Relaxed structures: Al0.625Ga0.375As0.5Sb0.5/InP on InP(001)

Each layer is strained to the substrate's lattice, and an alloy is one quasirandom cell.

A superlattice of the two layers (Al13As12Ga11In24P24Sb12), relaxed in r2SCAN:
96
Lattice="8.3226 0 0 0 8.3226 0 0 0 35.389" pbc="T T T"
Al 4.079 4.156 0.693
Ga 4.155 0.001 0.768
Ga 0.071 4.19 0.757
Al 0.009 8.308 0.781
As 2.091 8.311 2.142
As 6.232 8.297 2.144
As 2.103 4.178 2.152
Sb 6.224 4.168 2.223
Ga 2.088 2.077 3.488
Al 2.161 6.255 3.543
Ga 6.24 1.939 3.609
Ga 6.162 6.364 3.677
Sb 0.04 2.035 5.121
Sb 4.125 2.052 5.119
Sb 0.033 6.287 5.124
As 4.113 6.298 5.062
Al 4.154 4.307 6.506
Al 4.048 8.202 6.631
Al 8.315 4.162 6.655
Ga 0.121 8.32 6.759
Sb 2.123 4.192 8.177
Sb 6.186 4.206 8.181
As 2.13 8.276 8.18
Sb 6.216 8.291 8.165
Al 2.194 1.958 9.602
Al 6.109 2.079 9.718
Al 2.088 6.35 9.714
Al 6.247 6.258 9.829
As 4.111 2.04 11.14
Sb 0.027 2.056 11.131
As 0.044 6.289 11.137
As 4.128 6.278 11.129
Al 4.046 4.166 12.442
Ga 0.123 4.273 12.554
Ga 4.154 8.311 12.568
Al 0.01 8.216 12.668
Sb 6.218 4.189 13.946
As 2.129 4.202 13.981
As 2.116 8.287 13.993
As 6.21 8.265 13.983
Ga 2.085 2.081 15.307
Ga 6.25 1.978 15.362
Al 2.204 6.247 15.422
Ga 6.117 6.313 15.504
Sb 0.018 2.061 16.897
Sb 4.154 2.069 16.886
Sb 0.012 6.26 16.895
As 4.134 6.261 16.942
In 4.165 4.23 18.605
In 4.14 8.261 18.636
In 8.315 4.169 18.681
In 0.022 8.314 18.719
P 2.099 4.175 20.119
P 6.22 4.176 20.125
P 6.222 8.31 20.126
P 2.103 8.308 20.168
In 2.1 2.093 21.603
In 6.221 2.081 21.593
In 2.084 6.228 21.633
In 6.239 6.243 21.622
P 4.163 2.083 23.095
P 8.319 2.083 23.056
P 4.164 6.238 23.101
P 8.32 6.238 23.092
In 0 0.009 24.551
In 4.161 0 24.566
In 4.163 4.159 24.571
In 8.321 4.151 24.555
P 2.077 0.002 26.035
P 6.246 0.001 26.033
P 2.077 4.158 26.036
P 6.246 4.158 26.034
In 2.08 2.08 27.513
In 6.243 2.081 27.508
In 2.08 6.241 27.51
In 6.243 6.239 27.505
P 4.165 2.083 28.982
P 8.32 2.083 28.983
P 4.165 6.238 28.985
P 8.32 6.237 28.981
In 8.312 8.321 30.447
In 4.174 0.003 30.453
In 0 4.16 30.461
In 4.162 4.157 30.466
P 2.078 0.004 31.899
P 6.247 0.004 31.942
P 2.078 4.155 31.938
P 6.245 4.157 31.943
In 2.065 2.058 33.397
In 6.257 2.082 33.428
In 6.244 6.24 33.411
In 2.081 6.262 33.377
P 0.014 2.073 34.929
P 4.147 2.065 34.881
P 0.018 6.258 34.888
P 4.147 6.253 34.88
